Relaxed structures: Sc3GaN

In Sc3GaN, every Sc atom was replaced by Y or Lu. Each began in the structure of Sc3GaN, and the atoms and the lattice relaxed within its symmetry.

Sc3GaN (Pm-3m), relaxed in rev-vdW-DF2 (VASP):
{"group": "Pm-3m", "cell": {"a": 4.36}, "sites": [["Ga", "1a", 0, 0, 0], ["N", "1b", 0.5, 0.5, 0.5], ["Sc", "3c", 0, 0.5, 0.5]]}

Sc3GaN (Pm-3m), relaxed in vdW-DF2 (VASP):
{"group": "Pm-3m", "cell": {"a": 4.449}, "sites": [["Ga", "1a", 0, 0, 0], ["N", "1b", 0.5, 0.5, 0.5], ["Sc", "3c", 0, 0.5, 0.5]]}

Sc3GaN (Pm-3m), relaxed in SCAN (GPAW):
{"group": "Pm-3m", "cell": {"a": 4.367}, "sites": [["Ga", "1a", 0, 0, 0], ["N", "1b", 0.5, 0.5, 0.5], ["Sc", "3c", 0, 0.5, 0.5]]}

Y3GaN (Pm-3m), relaxed in rev-vdW-DF2 (VASP):
{"group": "Pm-3m", "cell": {"a": 4.717}, "sites": [["Ga", "1a", 0, 0, 0], ["N", "1b", 0.5, 0.5, 0.5], ["Y", "3c", 0, 0.5, 0.5]]}

Y3GaN (Pm-3m), relaxed in vdW-DF2 (VASP):
{"group": "Pm-3m", "cell": {"a": 4.828}, "sites": [["Ga", "1a", 0, 0, 0], ["N", "1b", 0.5, 0.5, 0.5], ["Y", "3c", 0, 0.5, 0.5]]}

Y3GaN (Pm-3m), relaxed in SCAN (GPAW):
{"group": "Pm-3m", "cell": {"a": 4.728}, "sites": [["Ga", "1a", 0, 0, 0], ["N", "1b", 0.5, 0.5, 0.5], ["Y", "3c", 0, 0.5, 0.5]]}

Lu3GaN (Pm-3m), relaxed in PBEsol (our DFT code):
{"group": "Pm-3m", "cell": {"a": 4.547}, "sites": [["Ga", "1a", 0, 0, 0], ["Lu", "3c", 0, 0.5, 0.5], ["N", "1b", 0.5, 0.5, 0.5]]}

Lu3GaN (Pm-3m), relaxed in rev-vdW-DF2 (VASP):
{"group": "Pm-3m", "cell": {"a": 4.578}, "sites": [["Ga", "1a", 0, 0, 0], ["Lu", "3c", 0, 0.5, 0.5], ["N", "1b", 0.5, 0.5, 0.5]]}

Lu3GaN (Pm-3m), relaxed in vdW-DF2 (VASP):
{"group": "Pm-3m", "cell": {"a": 4.698}, "sites": [["Ga", "1a", 0, 0, 0], ["Lu", "3c", 0, 0.5, 0.5], ["N", "1b", 0.5, 0.5, 0.5]]}

Lu3GaN (Pm-3m), relaxed in SCAN (GPAW):
{"group": "Pm-3m", "cell": {"a": 4.557}, "sites": [["Ga", "1a", 0, 0, 0], ["Lu", "3c", 0, 0.5, 0.5], ["N", "1b", 0.5, 0.5, 0.5]]}

Lu3GaN (Pm-3m), held on the lattice of Sc3GaN, relaxed in r2SCAN (our DFT code):
{"group": "Pm-3m", "cell": {"a": 4.369}, "sites": [["Ga", "1a", 0, 0, 0], ["Lu", "3c", 0, 0.5, 0.5], ["N", "1b", 0.5, 0.5, 0.5]]}

Lu3GaN (Pm-3m), held on the lattice of Sc3GaN, relaxed in PBEsol (our DFT code):
{"group": "Pm-3m", "cell": {"a": 4.335}, "sites": [["Ga", "1a", 0, 0, 0], ["Lu", "3c", 0, 0.5, 0.5], ["N", "1b", 0.5, 0.5, 0.5]]}

Lu3GaN (Pm-3m), held on the lattice of Sc3GaN, relaxed in rev-vdW-DF2 (VASP):
{"group": "Pm-3m", "cell": {"a": 4.36}, "sites": [["Ga", "1a", 0, 0, 0], ["Lu", "3c", 0, 0.5, 0.5], ["N", "1b", 0.5, 0.5, 0.5]]}

Lu3GaN (Pm-3m), held on the lattice of Sc3GaN, relaxed in vdW-DF2 (VASP):
{"group": "Pm-3m", "cell": {"a": 4.449}, "sites": [["Ga", "1a", 0, 0, 0], ["Lu", "3c", 0, 0.5, 0.5], ["N", "1b", 0.5, 0.5, 0.5]]}

Lu3GaN (Pm-3m), held on the lattice of Sc3GaN, relaxed in SCAN (GPAW):
{"group": "Pm-3m", "cell": {"a": 4.367}, "sites": [["Ga", "1a", 0, 0, 0], ["Lu", "3c", 0, 0.5, 0.5], ["N", "1b", 0.5, 0.5, 0.5]]}
